Relaxed structures from a DFT study of a single Ru adatom on two layers of pseudomorphic Pd on Ru(0001)

They can include metastable forms and reference structures, such as a clean host or a free molecule. Learned potentials proposed many of the starting structures, and made any amorphous part.

A clean slab (Pd32Ru48), relaxed in r2SCAN+rVV10 with the first 32 atoms held:
80
Lattice="10.7864 0 0 5.3932 9.3413 0 0 0 24" pbc="T T F"
Ru 0 0 2
Ru 2.697 0 2
Ru 5.393 0 2
Ru 8.09 0 2
Ru 1.348 2.335 2
Ru 4.045 2.335 2
Ru 6.742 2.335 2
Ru 9.438 2.335 2
Ru 2.697 4.671 2
Ru 5.393 4.671 2
Ru 8.09 4.671 2
Ru 10.786 4.671 2
Ru 4.045 7.006 2
Ru 6.742 7.006 2
Ru 9.438 7.006 2
Ru 12.135 7.006 2
Ru 2.697 1.557 4.127
Ru 5.393 1.557 4.127
Ru 8.09 1.557 4.127
Ru 10.786 1.557 4.127
Ru 4.045 3.892 4.127
Ru 6.742 3.892 4.127
Ru 9.438 3.892 4.127
Ru 12.135 3.892 4.127
Ru 5.393 6.228 4.127
Ru 8.09 6.228 4.127
Ru 10.786 6.228 4.127
Ru 13.483 6.228 4.127
Ru 6.742 8.563 4.127
Ru 9.438 8.563 4.127
Ru 12.135 8.563 4.127
Ru 14.831 8.563 4.127
Ru 0 0 6.191
Ru 2.697 0 6.191
Ru 5.393 0 6.191
Ru 8.09 0 6.191
Ru 1.348 2.335 6.191
Ru 4.045 2.335 6.191
Ru 6.742 2.335 6.191
Ru 9.438 2.335 6.191
Ru 2.697 4.671 6.191
Ru 5.393 4.671 6.191
Ru 8.09 4.671 6.191
Ru 10.786 4.671 6.191
Ru 4.045 7.006 6.191
Ru 6.742 7.006 6.191
Ru 9.438 7.006 6.191
Ru 12.135 7.006 6.191
Pd 2.697 1.557 8.411
Pd 5.393 1.557 8.411
Pd 8.09 1.557 8.411
Pd 10.786 1.557 8.411
Pd 4.045 3.892 8.411
Pd 6.742 3.892 8.411
Pd 9.438 3.892 8.411
Pd 12.135 3.892 8.411
Pd 5.393 6.228 8.411
Pd 8.09 6.228 8.411
Pd 10.786 6.228 8.411
Pd 13.483 6.228 8.411
Pd 6.742 8.563 8.411
Pd 9.438 8.563 8.411
Pd 12.135 8.563 8.411
Pd 14.831 8.563 8.411
Pd 0 0 10.723
Pd 2.697 0 10.723
Pd 5.393 0 10.723
Pd 8.09 0 10.723
Pd 1.348 2.335 10.723
Pd 4.045 2.335 10.723
Pd 6.742 2.335 10.723
Pd 9.438 2.335 10.723
Pd 2.697 4.671 10.723
Pd 5.393 4.671 10.723
Pd 8.09 4.671 10.723
Pd 10.786 4.671 10.723
Pd 4.045 7.006 10.723
Pd 6.742 7.006 10.723
Pd 9.438 7.006 10.723
Pd 12.135 7.006 10.723

A clean slab (Pd32Ru48), relaxed in PBEsol with the first 32 atoms held:
80
Lattice="10.7644 0 0 5.3822 9.3222 0 0 0 23.951" pbc="T T F"
Ru 0 0 1.996
Ru 2.691 0 1.996
Ru 5.382 0 1.996
Ru 8.073 0 1.996
Ru 1.345 2.33 1.996
Ru 4.037 2.33 1.996
Ru 6.728 2.33 1.996
Ru 9.419 2.33 1.996
Ru 2.691 4.661 1.996
Ru 5.382 4.661 1.996
Ru 8.073 4.661 1.996
Ru 10.764 4.661 1.996
Ru 4.037 6.992 1.996
Ru 6.728 6.992 1.996
Ru 9.419 6.992 1.996
Ru 12.11 6.992 1.996
Ru 2.691 1.554 4.118
Ru 5.382 1.554 4.118
Ru 8.073 1.554 4.118
Ru 10.764 1.554 4.118
Ru 4.037 3.884 4.118
Ru 6.728 3.884 4.118
Ru 9.419 3.884 4.118
Ru 12.11 3.884 4.118
Ru 5.382 6.215 4.118
Ru 8.073 6.215 4.118
Ru 10.764 6.215 4.118
Ru 13.456 6.215 4.118
Ru 6.728 8.545 4.118
Ru 9.419 8.545 4.118
Ru 12.11 8.545 4.118
Ru 14.801 8.545 4.118
Ru 0 0 6.181
Ru 2.691 0 6.181
Ru 5.382 0 6.181
Ru 8.073 0 6.181
Ru 1.345 2.33 6.181
Ru 4.037 2.33 6.181
Ru 6.728 2.33 6.181
Ru 9.419 2.33 6.181
Ru 2.691 4.661 6.181
Ru 5.382 4.661 6.181
Ru 8.073 4.661 6.181
Ru 10.764 4.661 6.181
Ru 4.037 6.992 6.181
Ru 6.728 6.992 6.181
Ru 9.419 6.992 6.181
Ru 12.11 6.992 6.181
Pd 2.691 1.554 8.391
Pd 5.382 1.554 8.391
Pd 8.073 1.554 8.391
Pd 10.764 1.554 8.391
Pd 4.037 3.884 8.391
Pd 6.728 3.884 8.391
Pd 9.419 3.884 8.391
Pd 12.11 3.884 8.391
Pd 5.382 6.215 8.391
Pd 8.073 6.215 8.391
Pd 10.764 6.215 8.391
Pd 13.456 6.215 8.391
Pd 6.728 8.545 8.391
Pd 9.419 8.545 8.391
Pd 12.11 8.545 8.391
Pd 14.801 8.545 8.391
Pd 0 0 10.687
Pd 2.691 0 10.687
Pd 5.382 0 10.687
Pd 8.073 0 10.687
Pd 1.345 2.33 10.687
Pd 4.037 2.33 10.687
Pd 6.728 2.33 10.687
Pd 9.419 2.33 10.687
Pd 2.691 4.661 10.687
Pd 5.382 4.661 10.687
Pd 8.073 4.661 10.687
Pd 10.764 4.661 10.687
Pd 4.037 6.992 10.687
Pd 6.728 6.992 10.687
Pd 9.419 6.992 10.687
Pd 12.11 6.992 10.687

A clean slab (Pd32Ru48), relaxed in RPBE with the first 32 atoms held:
80
Lattice="10.9376 0 0 5.4688 9.4723 0 0 0 24.3365" pbc="T T F"
Ru 0 0 2.028
Ru 2.734 0 2.028
Ru 5.469 0 2.028
Ru 8.203 0 2.028
Ru 1.367 2.368 2.028
Ru 4.102 2.368 2.028
Ru 6.836 2.368 2.028
Ru 9.57 2.368 2.028
Ru 2.734 4.736 2.028
Ru 5.469 4.736 2.028
Ru 8.203 4.736 2.028
Ru 10.938 4.736 2.028
Ru 4.102 7.104 2.028
Ru 6.836 7.104 2.028
Ru 9.57 7.104 2.028
Ru 12.305 7.104 2.028
Ru 2.734 1.579 4.184
Ru 5.469 1.579 4.184
Ru 8.203 1.579 4.184
Ru 10.938 1.579 4.184
Ru 4.102 3.947 4.184
Ru 6.836 3.947 4.184
Ru 9.57 3.947 4.184
Ru 12.305 3.947 4.184
Ru 5.469 6.315 4.184
Ru 8.203 6.315 4.184
Ru 10.938 6.315 4.184
Ru 13.672 6.315 4.184
Ru 6.836 8.683 4.184
Ru 9.57 8.683 4.184
Ru 12.305 8.683 4.184
Ru 15.039 8.683 4.184
Ru 0 0 6.275
Ru 2.734 0 6.275
Ru 5.469 0 6.275
Ru 8.203 0 6.275
Ru 1.367 2.368 6.275
Ru 4.102 2.368 6.275
Ru 6.836 2.368 6.275
Ru 9.57 2.368 6.275
Ru 2.734 4.736 6.275
Ru 5.469 4.736 6.275
Ru 8.203 4.736 6.275
Ru 10.938 4.736 6.275
Ru 4.102 7.104 6.275
Ru 6.836 7.104 6.275
Ru 9.57 7.104 6.275
Ru 12.305 7.104 6.275
Pd 2.734 1.579 8.544
Pd 5.469 1.579 8.544
Pd 8.203 1.579 8.544
Pd 10.938 1.579 8.544
Pd 4.102 3.947 8.544
Pd 6.836 3.947 8.544
Pd 9.57 3.947 8.544
Pd 12.305 3.947 8.544
Pd 5.469 6.315 8.544
Pd 8.203 6.315 8.544
Pd 10.938 6.315 8.544
Pd 13.672 6.315 8.544
Pd 6.836 8.683 8.544
Pd 9.57 8.683 8.544
Pd 12.305 8.683 8.544
Pd 15.039 8.683 8.544
Pd 0 0 10.918
Pd 2.734 0 10.918
Pd 5.469 0 10.918
Pd 8.203 0 10.918
Pd 1.367 2.368 10.918
Pd 4.102 2.368 10.918
Pd 6.836 2.368 10.918
Pd 9.57 2.368 10.918
Pd 2.734 4.736 10.918
Pd 5.469 4.736 10.918
Pd 8.203 4.736 10.918
Pd 10.938 4.736 10.918
Pd 4.102 7.104 10.918
Pd 6.836 7.104 10.918
Pd 9.57 7.104 10.918
Pd 12.305 7.104 10.918
